Relaxed surfaces of Tl4Na4Al6Si6O24FBr (P23)

Miller indices refer to the conventional cell with roughly a = 9.1 Å. A slab's termination, or an adsorbate's site, needn't be the most stable one. Unless it was free, the lattice is the bulk crystal's, which may come from another functional.

A (110) slab (12 Al, 2 Br, 2 F, 8 Na, 48 O, 12 Si and 8 Tl atoms), relaxed in r2SCAN with the first 46 atoms held:
92
Lattice="9.1223 0 0 0 12.9009 0 0 0 29.8014" pbc="T T F"
O 1.386 4.397 12.05
Na 6.301 6.45 11.952
O 1.3 8.443 11.988
O 5.854 10.951 12.035
O 5.945 2.013 12.099
Si 2.287 3.225 12.716
Si 6.835 3.225 12.716
Al 2.291 9.676 12.716
Al 6.831 9.676 12.716
O 5.945 4.437 13.333
O 1.386 2.054 13.382
O 5.854 8.4 13.397
O 1.3 10.908 13.443
Na 6.301 0 13.48
O 7.736 2.559 13.887
O 3.178 3.842 13.928
Tl 1.471 6.45 13.86
O 7.823 10.403 13.949
O 4.204 6.512 14.042
O 3.268 8.995 13.991
O 8.702 12.837 14.048
Al 0 1.605 14.336
Al 4.561 4.83 14.321
Si 4.561 8.068 14.324
Si 0 11.293 14.333
Br 4.561 0 15.941
Na 2.821 2.461 15.941
Tl 7.651 4.37 15.941
F 0 6.45 15.941
O 4.919 8.349 15.88
Tl 7.651 8.531 15.941
Na 2.821 10.44 15.941
O 0.421 11.008 15.877
O 0.421 1.893 16.005
O 4.919 4.551 16.002
Si 0 1.608 17.549
Al 0 11.296 17.546
Si 4.561 4.833 17.558
Al 4.561 8.071 17.561
O 8.702 0.064 17.834
O 4.204 6.389 17.84
O 7.823 2.498 17.933
O 3.268 3.906 17.89
Tl 1.471 6.45 18.021
O 3.178 9.059 17.954
O 7.736 10.342 17.994
Tl 0.349 10.457 8.084
Tl 6.359 12.569 8.598
Tl 6.566 8.953 8.878
O 0.506 8.596 9.509
O 5.007 10.766 9.504
Br 4.715 6.727 9.653
F 8.355 11.817 9.732
Na 2.796 8.722 9.849
Si 0.035 8.177 10.983
Si 4.617 11.174 11.015
O 8.782 6.553 11.083
O 4.287 12.802 11.064
Al 9.044 4.937 11.448
O 7.768 8.886 11.444
O 3.252 10.39 11.434
Al 4.455 1.513 11.488
O 3.158 2.569 11.511
O 7.707 3.913 11.517
Tl 1.075 12.732 11.485
O 1.322 1.988 18.354
O 5.908 4.521 18.406
O 1.407 10.84 18.408
O 5.945 8.502 18.538
Na 6.564 0.234 18.7
Al 2.238 3.214 19.149
Si 2.309 9.753 19.148
Al 6.867 3.264 19.226
Si 6.809 9.729 19.168
O 1.18 4.556 19.572
O 5.94 10.98 19.733
O 5.823 2.054 19.877
O 1.432 8.612 19.906
Na 6.53 6.179 19.962
O 7.796 4.179 20.344
O 3.231 10.409 20.291
O 3.224 2.564 20.38
O 7.694 9.074 20.363
Al 4.47 11.526 20.401
Al 9.065 8.09 20.466
O 8.804 6.455 20.664
O 4.365 0.205 20.848
Si 0.106 4.812 20.816
Si 4.579 1.846 20.946
O 0.745 4.426 22.182
O 4.737 2.388 22.42
Na 2.626 3.333 22.588

A (211) slab (18 Al, 3 Br, 3 F, 12 Na, 72 O, 18 Si and 12 Tl atoms), relaxed in r2SCAN with the first 51 atoms held:
138
Lattice="12.9009 0 0 0 15.8003 0 0 0 27.0047" pbc="T T F"
Na 2.461 1.629 11.925
Na 10.44 1.629 11.925
O 6.514 11.836 11.909
O 6.389 3.977 11.957
Tl 6.45 14.951 12.024
O 1.95 6.569 12.146
Tl 2.081 9.684 12.144
Tl 10.82 9.684 12.144
O 10.908 14.511 12.125
O 2.054 14.511 12.231
O 10.888 6.569 12.257
Si 4.833 3.954 12.412
Al 8.071 3.956 12.41
Al 4.845 11.844 12.419
Si 8.058 11.846 12.417
Na 6.45 6.895 12.463
O 4.501 5.458 12.933
O 8.464 5.562 12.969
O 8.443 13.323 12.964
O 4.397 13.423 13
Br 0 2.633 13.346
Na 0 5.647 13.346
Al 3.225 6.577 13.337
Si 9.676 6.58 13.34
F 0 10.534 13.346
Tl 0 13.082 13.346
O 3.842 0.191 13.378
O 8.995 0.295 13.415
O 9.01 8.057 13.4
O 3.952 8.156 13.435
Si 3.225 14.487 13.351
Al 9.676 14.49 13.354
O 4.551 2.89 13.602
O 8.349 2.79 13.673
O 4.558 10.724 13.726
O 8.343 10.828 13.652
O 6.387 8.745 14.095
O 6.512 0.877 14.15
Al 4.83 1.31 14.281
Si 8.068 1.313 14.279
Si 4.842 9.221 14.274
Al 8.055 9.223 14.272
O 10.342 6.143 14.752
O 2.608 14.012 14.778
O 2.498 6.143 14.858
O 10.356 14.012 14.888
O 0.064 6.569 15.633
Na 3.989 12.162 15.649
Na 8.911 12.162 15.649
Tl 0 9.684 15.748
O 12.84 14.511 15.681
O 2.603 0.173 7.531
Tl 4.507 14.667 7.615
Tl 8.508 1.608 7.684
O 10.056 9.204 7.805
O 12.813 9.357 8.147
O 0.337 1.468 8.273
Na 9.01 7.365 8.456
Si 1.924 1.122 8.591
O 8.385 3.889 8.603
O 4.555 12.036 8.6
O 2.636 2.585 8.811
Si 11.28 9.356 8.753
F 6.571 1.605 8.93
Na 0.345 12.25 8.869
Al 1.384 9.264 8.96
Al 11.812 1.646 9.106
Tl 6.123 3.924 9.064
O 2.183 10.745 9.134
O 10.809 2.993 9.179
O 11.298 10.898 9.498
Si 9.621 4.044 9.646
Si 3.328 11.895 9.573
Al 3.18 3.886 9.712
O 2.521 5.434 9.735
O 10.173 5.572 9.661
Na 6.075 10.755 9.651
O 2.415 13.25 9.672
O 10.373 13.643 9.681
O 1.836 7.936 9.882
Br 6.618 7.96 9.873
O 11.245 8.249 9.989
Al 10.104 11.994 9.966
O 1.907 0.405 10.088
O 11.174 0.377 10.084
O 12.848 14.085 10.374
O 0.045 6.008 10.489
Al 11.312 6.574 10.547
Al 1.654 14.547 10.534
Si 1.581 6.461 10.552
Si 11.341 14.624 10.558
O 9.17 3.513 11.124
O 3.839 11.404 11.067
O 8.924 11.506 11.071
O 3.868 3.436 11.211
O 8.49 1.302 15.847
O 4.286 1.465 15.919
O 4.453 9.293 15.869
O 8.606 9.393 15.95
Tl 4.603 4.267 16.027
Tl 8.41 4.507 16.048
O 2.06 10.935 16.001
Al 11.289 6.518 16.132
Si 1.616 6.6 16.125
Si 11.292 14.423 16.147
Na 0.09 1.402 16.227
Al 1.66 14.447 16.168
O 2.018 0.244 16.741
O 1.992 8.097 16.667
O 10.938 0.09 16.765
O 10.825 8.039 16.834
Al 2.991 9.521 16.756
Al 9.809 1.351 16.883
Si 3.276 1.214 17.167
O 10.877 5.229 17.201
Si 9.624 9.067 17.198
Br 6.326 12.799 17.156
O 1.839 5.504 17.32
O 11.049 13.261 17.252
F 6.428 3.272 17.378
O 2.195 13.212 17.379
O 2.586 2.691 17.47
O 10.347 10.545 17.515
Si 1.839 11.623 17.504
Al 1.414 3.897 17.614
O 10.206 2.764 17.665
O 12.72 3.356 17.723
Al 11.55 11.701 17.679
O 0.296 11.476 18.023
Tl 6.605 9.35 18.135
Tl 6.458 1.09 18.234
Si 11.23 3.974 18.198
O 2.884 10.595 18.223
O 4.108 0.597 18.383
O 8.815 8.512 18.461
Na 4.077 14.18 18.496
Na 10.125 6.531 19.156
O 11.056 4.461 19.665

A (201) slab (18 Al, 3 Br, 3 F, 12 Na, 72 O, 18 Si and 12 Tl atoms), relaxed in r2SCAN with the first 80 atoms held:
138
Lattice="9.1223 0 0 0 20.3981 0 0 0 30.2947" pbc="T T F"
O 1.3 12.879 11.847
O 8.702 10.858 11.883
Na 6.301 17.58 11.853
F 0 4.08 12.148
Al 0 9.184 12.138
Al 2.291 14.279 12.148
Al 6.831 14.279 12.148
Al 0 19.373 12.157
Na 6.301 10.977 12.442
O 1.3 15.678 12.448
O 8.702 17.699 12.412
Tl 7.651 2.106 12.805
O 4.919 2.297 12.806
O 7.736 8.421 12.865
O 7.823 15.358 13.087
Al 4.561 6.129 13.172
O 3.178 7.191 13.233
O 1.386 9.06 13.185
O 5.854 13.284 13.197
Si 0 16.324 13.17
Na 2.821 0.295 13.409
O 3.268 14.036 13.573
O 0.421 20.174 13.649
O 4.204 4.622 13.968
O 5.945 6.814 13.985
Tl 1.471 4.738 14.121
Si 4.561 3.057 14.193
Si 2.287 8.159 14.187
Si 6.835 8.159 14.187
Si 4.561 13.262 14.182
Br 4.561 18.358 14.187
Tl 1.471 11.581 14.253
O 5.945 9.504 14.389
O 4.204 11.696 14.406
O 0.421 16.542 14.725
O 3.268 2.282 14.802
Na 2.821 16.024 14.966
O 3.178 9.128 15.142
O 5.854 3.035 15.178
O 1.386 7.258 15.19
Al 4.561 10.189 15.202
Si 0 20.392 15.204
O 7.823 0.96 15.288
O 7.736 7.898 15.51
O 4.919 14.021 15.569
Tl 7.651 14.213 15.569
O 1.3 0.64 15.927
Na 6.301 5.341 15.932
O 8.702 19.017 15.963
Al 2.291 2.04 16.227
Al 6.831 2.04 16.227
Al 0 7.135 16.237
F 0 12.239 16.227
Al 0 17.343 16.218
O 1.3 3.439 16.527
O 8.702 5.46 16.491
Na 6.301 19.136 16.522
Tl 7.651 10.265 16.885
O 4.919 10.457 16.886
O 7.736 16.58 16.945
O 7.823 3.12 17.167
Si 0 4.085 17.25
O 5.854 1.045 17.276
Al 4.561 14.288 17.252
O 3.178 15.35 17.312
O 1.386 17.219 17.264
Na 2.821 8.454 17.489
O 3.268 1.797 17.653
O 0.421 7.935 17.729
O 4.204 12.781 18.048
O 5.945 14.974 18.065
Tl 1.471 12.897 18.201
Si 4.561 1.023 18.261
Br 4.561 6.119 18.267
Si 4.561 11.216 18.273
Si 2.287 16.318 18.267
Si 6.835 16.318 18.267
Tl 1.471 19.74 18.333
O 5.945 17.663 18.469
O 4.204 19.856 18.486
Tl 8.049 18.145 7.669
Tl 7.399 13.601 8.483
O 4.625 5.606 8.888
O 7.906 0.705 9.025
O 1.676 0.799 8.958
O 5.023 13.955 9.016
F 8.063 16.392 9.052
Al 0.214 1.564 9.227
Al 4.675 18.281 9.345
O 4.509 16.629 9.414
O 3.315 19.243 9.366
O 0.471 12.002 9.522
Na 2.815 12.489 9.507
O 6.179 19.094 9.47
Tl 6.294 7.022 9.573
Tl 1.379 16.65 10.009
Si 6.829 0.09 10.113
Si 4.669 15.083 10.067
Si 2.373 20.299 10.136
Tl 1.104 3.863 10.195
Si 3.917 5.086 10.214
O 2.305 5.562 10.33
Br 4.524 9.913 10.313
O 5.746 1.213 10.376
O 3.797 3.465 10.42
O 3.193 14.721 10.715
Na 3.051 7.698 11.037
Si 0.029 12.244 11.015
O 1.235 19.504 10.952
O 3.125 0.849 11.192
Al 4.43 2.028 11.165
O 7.812 13.196 11.174
O 5.776 15.339 11.237
O 4.701 5.866 11.439
O 7.638 20.024 11.43
O 0.358 4.264 18.785
Na 2.597 3.91 18.911
O 0.084 10.412 18.946
Al 4.479 18.289 18.937
O 3.239 10.542 18.969
Si 0.101 8.681 19.14
O 5.938 11.073 19.194
O 3.163 17.305 19.209
Na 6.815 3.136 19.335
O 1.342 15.457 19.255
O 8.543 13.318 19.426
O 4.985 1.759 19.594
O 7.708 16.068 19.604
O 7.726 8.685 19.778
Na 6.248 13.348 19.758
Al 1.747 10.444 19.901
Al 7.437 10.431 19.914
Al 8.985 14.979 20.05
O 1.422 8.716 20.081
O 1.321 11.843 20.851
Si 9.01 12.637 20.914
O 7.815 11.563 21.19
O 9.109 14.107 21.616
